Relaxed structures: amorphous Al0.9B0.1N1 on GaN

The learned potential PET-MAD made the insulator by melting and quenching. DFT then relaxed each cell, the stacks only partly.

A periodic stack with two interfaces, and hydrogen caps where the channel is cut (Al70B8Ga120H18N204), relaxed in r2SCAN:
420
Lattice="9.5674 5.5237 0 -9.5674 5.5237 0 0 0 48.3298" pbc="T T T"
Ga 6.313 5.551 0.045
Ga -1.663 8.322 0.003
N -3.255 1.884 0.637
N -0.057 1.868 0.64
N 3.128 1.869 0.637
N -4.85 4.627 0.626
N -1.652 4.634 0.638
N 1.536 4.635 0.638
N -3.252 7.395 0.644
N -0.057 7.397 0.638
N 3.135 7.4 0.623
N 1.534 10.159 0.636
N 4.717 4.632 0.658
N 7.92 4.635 0.656
Ga -0.006 1.844 2.591
Ga 3.182 1.844 2.588
Ga -3.197 1.85 2.594
Ga -7.98 4.608 2.588
Ga -4.792 4.605 2.586
Ga -1.6 4.608 2.59
Ga 1.588 4.607 2.59
Ga 4.774 4.604 2.602
Ga 7.971 4.606 2.601
Ga -3.197 7.369 2.594
Ga -0.006 7.368 2.59
Ga 3.184 7.37 2.586
N 0 0 3.237
N -4.784 2.762 3.237
N -1.595 2.762 3.237
N 1.595 2.762 3.237
N 4.784 2.762 3.237
N -6.378 5.524 3.237
N -3.189 5.524 3.237
N 0 5.524 3.237
N 3.189 5.524 3.237
N 6.378 5.524 3.237
N -1.595 8.286 3.237
N 1.595 8.286 3.237
Ga 0 0 5.194
Ga -4.784 2.762 5.194
Ga -1.595 2.762 5.194
Ga 1.595 2.762 5.194
Ga 4.784 2.762 5.194
Ga -6.378 5.524 5.194
Ga -3.189 5.524 5.194
Ga 0 5.524 5.194
Ga 3.189 5.524 5.194
Ga 6.378 5.524 5.194
Ga -1.595 8.286 5.194
Ga 1.595 8.286 5.194
N -3.189 1.841 5.835
N 0 1.841 5.835
N 3.189 1.841 5.835
N -7.973 4.603 5.835
N -4.784 4.603 5.835
N -1.595 4.603 5.835
N 1.595 4.603 5.835
N 4.784 4.603 5.835
N 7.973 4.603 5.835
N -3.189 7.365 5.835
N 0 7.365 5.835
N 3.189 7.365 5.835
Ga -3.189 1.841 7.792
Ga 0 1.841 7.792
Ga 3.189 1.841 7.792
Ga -7.973 4.603 7.792
Ga -4.784 4.603 7.792
Ga -1.595 4.603 7.792
Ga 1.595 4.603 7.792
Ga 4.784 4.603 7.792
Ga 7.973 4.603 7.792
Ga -3.189 7.365 7.792
Ga 0 7.365 7.792
Ga 3.189 7.365 7.792
N 0 0 8.432
N -4.784 2.762 8.432
N -1.595 2.762 8.432
N 1.595 2.762 8.432
N 4.784 2.762 8.432
N -6.378 5.524 8.432
N -3.189 5.524 8.432
N 0 5.524 8.432
N 3.189 5.524 8.432
N 6.378 5.524 8.432
N -1.595 8.286 8.432
N 1.595 8.286 8.432
Ga 0 0 10.389
Ga -4.784 2.762 10.389
Ga -1.595 2.762 10.389
Ga 1.595 2.762 10.389
Ga 4.784 2.762 10.389
Ga -6.378 5.524 10.389
Ga -3.189 5.524 10.389
Ga 0 5.524 10.389
Ga 3.189 5.524 10.389
Ga 6.378 5.524 10.389
Ga -1.595 8.286 10.389
Ga 1.595 8.286 10.389
N -3.189 1.841 11.029
N 0 1.841 11.029
N 3.189 1.841 11.029
N -7.973 4.603 11.029
N -4.784 4.603 11.029
N -1.595 4.603 11.029
N 1.595 4.603 11.029
N 4.784 4.603 11.029
N 7.973 4.603 11.029
N -3.189 7.365 11.029
N 0 7.365 11.029
N 3.189 7.365 11.029
H -3.189 1.841 12.049
H 0 1.841 12.049
H 3.189 1.841 12.049
H -7.973 4.603 12.049
H -1.595 4.603 12.049
H 4.784 4.603 12.049
H -3.189 7.365 12.049
H 0 7.365 12.049
H 3.189 7.365 12.049
H -3.189 1.841 16.009
H 0 1.841 16.009
H 3.189 1.841 16.009
H -7.973 4.603 16.009
H -1.595 4.603 16.009
H 4.784 4.603 16.009
H -3.189 7.365 16.009
H 0 7.365 16.009
H 3.189 7.365 16.009
N -3.189 1.841 17.029
N 0 1.841 17.029
N 3.189 1.841 17.029
N -7.973 4.603 17.029
N -4.784 4.603 17.029
N -1.595 4.603 17.029
N 1.595 4.603 17.029
N 4.784 4.603 17.029
N 7.973 4.603 17.029
N -3.189 7.365 17.029
N 0 7.365 17.029
N 3.189 7.365 17.029
Ga 0 0 17.669
Ga -4.784 2.762 17.669
Ga -1.595 2.762 17.669
Ga 1.595 2.762 17.669
Ga 4.784 2.762 17.669
Ga -6.378 5.524 17.669
Ga -3.189 5.524 17.669
Ga 0 5.524 17.669
Ga 3.189 5.524 17.669
Ga 6.378 5.524 17.669
Ga -1.595 8.286 17.669
Ga 1.595 8.286 17.669
N 0 0 19.626
N -4.784 2.762 19.626
N -1.595 2.762 19.626
N 1.595 2.762 19.626
N 4.784 2.762 19.626
N -6.378 5.524 19.626
N -3.189 5.524 19.626
N 0 5.524 19.626
N 3.189 5.524 19.626
N 6.378 5.524 19.626
N -1.595 8.286 19.626
N 1.595 8.286 19.626
Ga -3.189 1.841 20.266
Ga 0 1.841 20.266
Ga 3.189 1.841 20.266
Ga -7.973 4.603 20.266
Ga -4.784 4.603 20.266
Ga -1.595 4.603 20.266
Ga 1.595 4.603 20.266
Ga 4.784 4.603 20.266
Ga 7.973 4.603 20.266
Ga -3.189 7.365 20.266
Ga 0 7.365 20.266
Ga 3.189 7.365 20.266
N -3.189 1.841 22.223
N 0 1.841 22.223
N 3.189 1.841 22.223
N -7.973 4.603 22.223
N -4.784 4.603 22.223
N -1.595 4.603 22.223
N 1.595 4.603 22.223
N 4.784 4.603 22.223
N 7.973 4.603 22.223
N -3.189 7.365 22.223
N 0 7.365 22.223
N 3.189 7.365 22.223
Ga 0 0 22.863
Ga -4.784 2.762 22.863
Ga -1.595 2.762 22.863
Ga 1.595 2.762 22.863
Ga 4.784 2.762 22.863
Ga -6.378 5.524 22.863
Ga -3.189 5.524 22.863
Ga 0 5.524 22.863
Ga 3.189 5.524 22.863
Ga 6.378 5.524 22.863
Ga -1.595 8.286 22.863
Ga 1.595 8.286 22.863
N 0 0 24.82
N -4.784 2.762 24.82
N -1.595 2.762 24.82
N 1.595 2.762 24.82
N 4.784 2.762 24.82
N -6.378 5.524 24.82
N -3.189 5.524 24.82
N 0 5.524 24.82
N 3.189 5.524 24.82
N 6.378 5.524 24.82
N -1.595 8.286 24.82
N 1.595 8.286 24.82
Ga -1.604 4.592 25.399
Ga 1.62 4.583 25.444
Ga 0.01 7.384 25.448
Ga 0.013 1.848 25.488
Ga -4.759 4.596 25.453
Ga 4.794 4.595 25.505
Ga 7.972 4.606 25.494
Ga -6.371 7.358 25.472
Ga -3.178 7.364 25.514
Ga 3.185 7.374 25.488
Ga 6.376 7.353 25.491
Ga 1.596 10.12 25.474
N -1.52 4.555 27.313
N 0.069 1.864 27.445
N 1.656 4.549 27.406
N -4.628 4.568 27.372
N -6.323 7.282 27.401
N 0.073 7.335 27.434
N 6.405 7.316 27.444
N 3.194 7.395 27.429
N -1.545 10.113 27.442
N 1.629 10.088 27.419
N 4.813 4.549 27.454
N -3.087 7.341 27.486
Ga 0.056 5.474 27.74
Ga -1.565 2.76 28.03
Ga -6.251 5.402 27.975
Ga -4.754 2.754 28.075
Ga -9.509 5.545 28.05
Ga -3.037 5.46 28.129
Ga 3.219 5.544 28.105
Ga -4.743 8.2 28.111
Ga -1.475 8.281 28.134
Ga 1.724 2.729 28.166
Ga 6.391 5.463 28.171
Ga 1.618 8.278 28.191
N -6.135 5.081 29.859
N -2.457 5.482 29.945
N 3.114 5.591 29.935
N 0.137 0.149 29.99
N -4.798 2.778 30.012
N -1.554 2.94 29.964
N -4.791 7.95 30.03
N 1.927 2.591 30.112
N 6.625 5.589 30.081
N -1.243 8.35 30.087
N 1.449 8.365 30.229
Al -3.106 1.915 30.561
Al 0.116 2.024 30.554
B -1.74 4.362 30.574
Al -7.882 4.772 30.571
Al -6.256 6.836 30.587
Al -3.031 7.266 30.573
Al -1.358 10.226 30.581
Al 3.634 4.006 30.685
B -5.246 4.086 30.666
Al 3.263 7.201 30.762
B 0.076 7.971 30.805
N -1.168 4.499 31.922
Al 6.04 5.165 31.959
N -7.296 5.984 32.004
N -5.111 4.197 32.068
N 0.044 7.446 32.189
N 4.414 4.41 32.258
N -2.905 7.247 32.305
N -0.208 2.17 32.44
N 7.995 4.783 32.448
N 6.392 7.072 32.395
Al -1.387 6.222 32.525
N 3.486 7.235 32.633
B -0.688 3.543 32.879
Al 1.444 1.647 33.029
Al -4.469 2.733 33.042
Al -6.558 4.692 33.119
Al -1.571 0.989 33.177
Al 1.721 7.373 33.241
Al -0.571 9.017 33.407
Al 3.774 5.538 33.539
B -3.209 6.977 33.649
N 1.343 9.164 33.791
N -2.095 6.103 34.23
N -0.632 3.766 34.369
N 2.06 5.825 34.37
N -4.196 7.541 34.53
N 1.844 1.953 34.693
N -6.08 5.064 34.842
N 5.26 5.387 34.808
N -3.729 3.192 34.879
N -1.437 1.018 35.118
Al -2.299 4.503 35.13
Al -5.747 6.843 35.117
N -1.563 8.846 35.112
Al 6.075 3.582 35.158
Al 0.699 4.845 35.226
Al 0.014 2.259 35.378
Al 6.285 6.965 35.496
Al 1.933 9.712 35.501
Al -1.363 6.97 35.676
B 2.185 2.621 35.99
Al -5.107 3.948 35.957
Al 2.099 6.742 36.095
Al -1.012 10.406 36.053
N 0.299 6.397 36.261
N 1.092 3.44 36.502
N 2.973 8.353 36.475
N 0.712 10.527 36.514
N 3.427 2.354 36.569
Al 4.678 5.196 36.552
N -2.104 5.496 36.879
N 5.852 3.868 37.163
N 3.073 5.644 37.276
N 5.679 6.714 37.262
N -5.019 4.779 37.596
Al -3.579 5.73 37.937
Al 3.976 7.248 37.858
B 0.356 10.359 37.909
Al 4.493 2.722 37.998
Al 2.012 4.225 38.025
Al -0.429 5.94 37.97
N -1.248 10.286 38.024
Al 6.59 5.477 38.284
Al -2.238 8.484 38.304
Al -6.537 4.099 38.399
N -3.705 7.316 38.876
N -0.884 7.427 38.93
N 1.347 10.246 38.913
N 0.634 4.862 39.012
N 3.262 3.379 39.24
N 3.52 8.114 39.346
N 6.065 5.051 39.998
Al 4.346 4.42 40.46
Al 2.605 7.339 40.601
Al 2.959 2.104 40.736
Al 1.221 4.726 40.712
Al -0.389 7.482 40.685
Al 1.315 10.283 40.718
Al 7.643 4.678 40.809
Al -3.475 7.381 40.754
Al -0.203 1.979 41.121
Al -1.701 4.75 41.123
N 2.965 5.61 41.288
N -6.906 5.868 41.342
N 1.355 2.937 41.409
N -1.649 2.97 41.45
N 9.176 5.641 41.366
N -3.168 5.714 41.436
N 1.25 8.391 41.359
N -1.882 8.456 41.429
N 4.592 2.821 41.489
N -0.171 5.739 41.525
Al -6.587 5.658 43.106
Al -3.351 5.6 43.222
Al 3.085 5.632 43.161
Al 1.354 8.389 43.213
Al -1.751 2.81 43.257
Al 4.686 2.847 43.293
Al 1.48 2.873 43.273
Al -0.147 5.647 43.347
Al 9.325 5.617 43.264
Al -1.851 8.36 43.269
Al 4.654 8.299 43.673
N -4.943 4.635 43.844
B 6.206 5.592 43.803
N 3.017 7.449 43.839
N -0.141 1.91 43.873
N 3.067 1.965 43.909
N -1.763 4.638 43.925
N 1.515 4.715 43.895
N 4.869 4.845 43.88
N 7.554 4.831 43.902
N 6.219 7.173 43.904
N -3.358 7.424 43.944
N -0.209 7.506 43.931
N 1.367 10.209 43.852
Al 1.467 10.19 45.728
Al -0.107 1.897 45.757
Al 3.071 1.91 45.764
Al -4.91 4.706 45.752
Al -1.722 4.658 45.781
Al 1.49 4.664 45.766
Al 4.685 4.68 45.804
Al 7.825 4.672 45.816
Al -3.312 7.424 45.796
Al -0.138 7.447 45.788
Al 3.023 7.401 45.764
Al 6.298 7.377 45.847
N -6.5 5.583 46.346
N 9.442 5.573 46.348
N 4.675 8.334 46.271
N -1.704 2.804 46.367
N 1.477 2.82 46.362
N 4.668 2.839 46.369
N -3.312 5.579 46.377
N -0.111 5.585 46.355
N 3.088 5.579 46.36
N 6.263 5.575 46.442
N 1.481 8.346 46.357
N -1.72 8.361 46.382
Ga -1.651 2.794 48.325
Ga 1.529 2.795 48.312
Ga 4.715 2.798 48.323
Ga -6.45 5.558 48.302
Ga -3.257 5.555 48.323
Ga -0.063 5.558 48.31
Ga 3.126 5.554 48.321
Ga 9.503 5.555 48.31
Ga 1.528 8.324 48.311
Ga 4.716 8.321 48.294

A periodic stack with two interfaces, and hydrogen caps where the channel is cut (Al70B8Ga120H18N204), relaxed in r2SCAN:
420
Lattice="9.5674 5.5237 0 -9.5674 5.5237 0 0 0 48.6622" pbc="T T T"
Ga 1.619 2.724 0.001
Ga -6.368 5.484 0.071
Ga -3.221 5.463 0.092
N -0.01 1.831 0.609
N -1.568 4.57 0.633
N 1.602 4.572 0.641
N 4.819 4.559 0.607
N 0.004 7.335 0.625
N 3.197 7.319 0.62
N 6.41 7.329 0.603
N -1.599 10.102 0.602
N -4.802 4.533 0.715
N -6.348 7.349 0.655
N -3.164 7.334 0.656
N 1.571 10.097 0.65
Ga -3.181 1.837 2.569
Ga -0.006 1.843 2.574
Ga 3.196 1.845 2.597
Ga -4.788 4.591 2.628
Ga -1.585 4.595 2.584
Ga 1.594 4.602 2.588
Ga 4.792 4.597 2.572
Ga 7.969 4.601 2.57
Ga -3.186 7.368 2.596
Ga -0.001 7.361 2.58
Ga 3.19 7.362 2.579
Ga 1.588 10.122 2.596
N 0 0 3.237
N -4.784 2.762 3.237
N -1.595 2.762 3.237
N 1.595 2.762 3.237
N 4.784 2.762 3.237
N -6.378 5.524 3.237
N -3.189 5.524 3.237
N 0 5.524 3.237
N 3.189 5.524 3.237
N 6.378 5.524 3.237
N -1.595 8.286 3.237
N 1.595 8.286 3.237
Ga 0 0 5.194
Ga -4.784 2.762 5.194
Ga -1.595 2.762 5.194
Ga 1.595 2.762 5.194
Ga 4.784 2.762 5.194
Ga -6.378 5.524 5.194
Ga -3.189 5.524 5.194
Ga 0 5.524 5.194
Ga 3.189 5.524 5.194
Ga 6.378 5.524 5.194
Ga -1.595 8.286 5.194
Ga 1.595 8.286 5.194
N -3.189 1.841 5.835
N 0 1.841 5.835
N 3.189 1.841 5.835
N -7.973 4.603 5.835
N -4.784 4.603 5.835
N -1.595 4.603 5.835
N 1.595 4.603 5.835
N 4.784 4.603 5.835
N 7.973 4.603 5.835
N -3.189 7.365 5.835
N 0 7.365 5.835
N 3.189 7.365 5.835
Ga -3.189 1.841 7.792
Ga 0 1.841 7.792
Ga 3.189 1.841 7.792
Ga -7.973 4.603 7.792
Ga -4.784 4.603 7.792
Ga -1.595 4.603 7.792
Ga 1.595 4.603 7.792
Ga 4.784 4.603 7.792
Ga 7.973 4.603 7.792
Ga -3.189 7.365 7.792
Ga 0 7.365 7.792
Ga 3.189 7.365 7.792
N 0 0 8.432
N -4.784 2.762 8.432
N -1.595 2.762 8.432
N 1.595 2.762 8.432
N 4.784 2.762 8.432
N -6.378 5.524 8.432
N -3.189 5.524 8.432
N 0 5.524 8.432
N 3.189 5.524 8.432
N 6.378 5.524 8.432
N -1.595 8.286 8.432
N 1.595 8.286 8.432
Ga 0 0 10.389
Ga -4.784 2.762 10.389
Ga -1.595 2.762 10.389
Ga 1.595 2.762 10.389
Ga 4.784 2.762 10.389
Ga -6.378 5.524 10.389
Ga -3.189 5.524 10.389
Ga 0 5.524 10.389
Ga 3.189 5.524 10.389
Ga 6.378 5.524 10.389
Ga -1.595 8.286 10.389
Ga 1.595 8.286 10.389
N -3.189 1.841 11.029
N 0 1.841 11.029
N 3.189 1.841 11.029
N -7.973 4.603 11.029
N -4.784 4.603 11.029
N -1.595 4.603 11.029
N 1.595 4.603 11.029
N 4.784 4.603 11.029
N 7.973 4.603 11.029
N -3.189 7.365 11.029
N 0 7.365 11.029
N 3.189 7.365 11.029
H -3.189 1.841 12.049
H 0 1.841 12.049
H 3.189 1.841 12.049
H -7.973 4.603 12.049
H -1.595 4.603 12.049
H 4.784 4.603 12.049
H -3.189 7.365 12.049
H 0 7.365 12.049
H 3.189 7.365 12.049
H -3.189 1.841 16.009
H 0 1.841 16.009
H 3.189 1.841 16.009
H -7.973 4.603 16.009
H -1.595 4.603 16.009
H 4.784 4.603 16.009
H -3.189 7.365 16.009
H 0 7.365 16.009
H 3.189 7.365 16.009
N -3.189 1.841 17.029
N 0 1.841 17.029
N 3.189 1.841 17.029
N -7.973 4.603 17.029
N -4.784 4.603 17.029
N -1.595 4.603 17.029
N 1.595 4.603 17.029
N 4.784 4.603 17.029
N 7.973 4.603 17.029
N -3.189 7.365 17.029
N 0 7.365 17.029
N 3.189 7.365 17.029
Ga 0 0 17.669
Ga -4.784 2.762 17.669
Ga -1.595 2.762 17.669
Ga 1.595 2.762 17.669
Ga 4.784 2.762 17.669
Ga -6.378 5.524 17.669
Ga -3.189 5.524 17.669
Ga 0 5.524 17.669
Ga 3.189 5.524 17.669
Ga 6.378 5.524 17.669
Ga -1.595 8.286 17.669
Ga 1.595 8.286 17.669
N 0 0 19.626
N -4.784 2.762 19.626
N -1.595 2.762 19.626
N 1.595 2.762 19.626
N 4.784 2.762 19.626
N -6.378 5.524 19.626
N -3.189 5.524 19.626
N 0 5.524 19.626
N 3.189 5.524 19.626
N 6.378 5.524 19.626
N -1.595 8.286 19.626
N 1.595 8.286 19.626
Ga -3.189 1.841 20.266
Ga 0 1.841 20.266
Ga 3.189 1.841 20.266
Ga -7.973 4.603 20.266
Ga -4.784 4.603 20.266
Ga -1.595 4.603 20.266
Ga 1.595 4.603 20.266
Ga 4.784 4.603 20.266
Ga 7.973 4.603 20.266
Ga -3.189 7.365 20.266
Ga 0 7.365 20.266
Ga 3.189 7.365 20.266
N -3.189 1.841 22.223
N 0 1.841 22.223
N 3.189 1.841 22.223
N -7.973 4.603 22.223
N -4.784 4.603 22.223
N -1.595 4.603 22.223
N 1.595 4.603 22.223
N 4.784 4.603 22.223
N 7.973 4.603 22.223
N -3.189 7.365 22.223
N 0 7.365 22.223
N 3.189 7.365 22.223
Ga 0 0 22.863
Ga -4.784 2.762 22.863
Ga -1.595 2.762 22.863
Ga 1.595 2.762 22.863
Ga 4.784 2.762 22.863
Ga -6.378 5.524 22.863
Ga -3.189 5.524 22.863
Ga 0 5.524 22.863
Ga 3.189 5.524 22.863
Ga 6.378 5.524 22.863
Ga -1.595 8.286 22.863
Ga 1.595 8.286 22.863
N 0 0 24.82
N -4.784 2.762 24.82
N -1.595 2.762 24.82
N 1.595 2.762 24.82
N 4.784 2.762 24.82
N -6.378 5.524 24.82
N -3.189 5.524 24.82
N 0 5.524 24.82
N 3.189 5.524 24.82
N 6.378 5.524 24.82
N -1.595 8.286 24.82
N 1.595 8.286 24.82
Ga -3.188 1.845 25.482
Ga -0.006 1.845 25.465
Ga 3.19 1.848 25.458
Ga -7.977 4.608 25.465
Ga -4.782 4.609 25.469
Ga -1.595 4.604 25.482
Ga 1.589 4.611 25.457
Ga 4.786 4.606 25.471
Ga 7.971 4.605 25.475
Ga -3.187 7.368 25.475
Ga -0.001 7.37 25.483
Ga 3.189 7.378 25.46
N -3.192 1.867 27.446
N -0.02 1.873 27.41
N 3.183 1.885 27.4
N -7.99 4.647 27.411
N -4.782 4.645 27.42
N -1.6 4.625 27.443
N 4.777 4.632 27.427
N 7.959 4.626 27.428
N 1.576 4.656 27.398
N -3.182 7.391 27.433
N -0.007 7.403 27.446
N 3.187 7.433 27.405
Ga 1.573 2.809 28.026
Ga -6.391 5.57 28.042
Ga 3.171 5.591 28.017
Ga -0.021 0.039 28.076
Ga -4.782 2.812 28.079
Ga -1.595 2.786 28.115
Ga 4.786 2.78 28.067
Ga 6.375 5.544 28.1
Ga -3.189 5.554 28.098
Ga -0.013 5.558 28.1
Ga -1.602 8.322 28.114
Ga 1.59 8.343 28.078
N -0.037 0.071 30.026
N 4.771 2.781 30.044
N 1.574 2.857 29.957
N -6.406 5.598 29.983
N 3.156 5.65 29.956
N -4.78 2.845 30.058
N -1.592 2.804 30.102
N -3.195 5.574 30.074
N -0.028 5.592 30.077
N 6.36 5.554 30.081
N -1.613 8.354 30.1
N 1.593 8.391 30.056
Al 3.166 3.794 30.456
Al 1.572 1.018 30.596
Al -6.375 3.809 30.606
Al -4.83 6.444 30.628
Al 4.762 6.508 30.578
Al 1.556 6.552 30.613
Al -1.613 0.959 30.713
Al -3.168 3.743 30.677
Al 0.015 3.741 30.684
Al 6.33 3.711 30.698
Al -1.62 6.517 30.697
Al -0.01 9.314 30.652
N 3.175 3.911 32.256
N 1.485 1.152 32.388
N 4.733 6.513 32.45
N -6.268 3.914 32.522
N -4.889 6.291 32.542
N 1.546 6.629 32.507
N 0.015 9.373 32.539
N -3.151 3.729 32.592
N 6.25 3.662 32.644
N 0.047 3.774 32.609
N -1.648 6.564 32.603
N 7.9 6.462 32.653
Al -4.757 2.795 33.032
Al 1.79 2.851 32.978
Al 3.092 5.637 32.952
Al 0.111 0.222 33.139
Al 4.499 2.751 33.059
Al 1.596 8.482 33.114
Al -1.543 2.81 33.198
B -5.81 5.235 33.18
Al 6.249 5.521 33.186
Al -3.189 5.581 33.242
Al -0.036 5.632 33.21
Al -1.582 8.432 33.176
N 3.236 2.658 34.435
N -5.867 5.253 34.664
N 3.046 5.751 34.915
B 4.337 6.447 34.934
N 4.572 7.936 34.901
N 0.596 0.464 35.011
N -0.091 5.655 35.043
N 5.679 5.756 35.033
N 1.606 8.501 35.013
N -1.299 8.98 34.971
N -1.625 2.826 35.131
N -3.322 5.557 35.142
Al -7.022 6.758 35.405
B -4.69 5.771 35.536
Al -3.256 1.991 35.573
Al 1.366 6.648 35.577
Al 3.277 9.114 35.581
Al 0.331 9.762 35.596
Al 2.889 3.946 35.734
Al -1.618 4.808 35.706
Al -0.065 1.993 35.912
B -2.138 9.024 35.976
N 1.553 2.741 36.401
N -5.388 6.396 36.718
Al 5.591 5.197 36.869
N -2.872 9.205 37.075
N 3.971 4.307 37.352
N 1.484 6.699 37.437
N 6.076 7.122 37.393
N -6.291 3.658 37.507
N 0.414 10.001 37.545
N -1.521 4.475 37.552
B -0.078 0.179 37.829
Al -5.262 7.923 37.85
N -0.471 1.501 37.935
Al -2.14 2.772 38.111
Al 0.046 5.548 38.14
Al 1.578 8.442 38.121
Al -6.192 5.433 38.225
Al 1.431 2.767 38.271
Al 4.69 8.092 38.261
Al 2.725 5.489 38.404
Al -2.424 8.194 38.528
Al -2.692 5.483 38.684
N 2.852 1.724 38.887
N 1.28 4.445 38.934
N -1.228 6.755 38.918
N -3.561 3.796 39.167
N -3.883 7.127 39.152
N 3.87 6.868 39.44
N 1.193 8.285 39.972
N -2.037 9.218 40.015
N -6.074 5.024 40.229
Al -5.583 6.878 40.338
Al -0.584 7.875 40.274
Al -4.684 3.842 40.653
Al 2.51 7.196 40.932
Al 7.987 5.108 41.031
Al 4.811 6.277 41
Al -3.157 7.944 40.998
Al 1.828 9.753 41.065
N -4.79 7.779 41.718
N 3.275 5.741 41.786
N 6.545 5.936 41.823
N -4.17 2.613 41.869
N 0.091 10.409 41.875
N -1.504 7.546 41.952
N 2.682 8.602 42.177
B 6.254 7.256 42.614
Al -0.718 8.963 43.055
Al 4.306 2.599 43.416
Al 4.319 8.351 43.43
Al -1.102 6.547 43.45
Al 0.268 0.216 43.635
Al 3.162 5.416 43.559
Al 6.377 5.297 43.72
Al 1.884 8.381 43.827
B 1.079 3.088 44.047
N 6.2 7.163 44.045
N 4.784 4.323 44.127
N 0.18 7.701 44.101
N 0.311 1.983 44.172
N 1.738 4.254 44.203
N 8.12 4.737 44.162
B -6.354 5.386 44.227
N -5.283 4.425 44.339
N -7.802 4.781 44.323
N -6.158 6.854 44.326
N 3.171 7.127 44.368
N -2.105 5.971 44.741
Al 6.372 7.348 45.939
Al 0.009 7.335 46.01
Al 0.034 1.864 46.096
Al 4.81 4.441 46.061
Al -4.832 4.505 46.139
Al 1.636 4.513 46.132
Al -1.679 4.736 46.084
Al -3.035 7.058 46.085
Al -6.32 7.23 46.145
Al -1.551 10.072 46.066
Al -7.943 4.6 46.213
Al 3.235 7.249 46.183
N -1.596 2.789 46.528
N 0.059 5.483 46.642
N 6.393 5.471 46.557
N -4.678 8.141 46.629
N -1.573 8.237 46.645
N -0.004 0.003 46.664
N 1.646 2.691 46.721
N 3.235 5.386 46.699
N 1.61 8.244 46.679
N 4.817 8.185 46.702
N -6.38 5.452 46.834
N -3.297 5.368 46.884
Ga -1.598 2.76 48.562
Ga 0.02 5.497 48.618
Ga 6.386 5.499 48.569
Ga -4.737 8.224 48.611
Ga -1.586 8.25 48.617
Ga 4.807 8.244 48.645
Ga 1.597 8.252 48.642
Ga -0.006 11.036 48.641
Ga 3.21 5.458 48.652
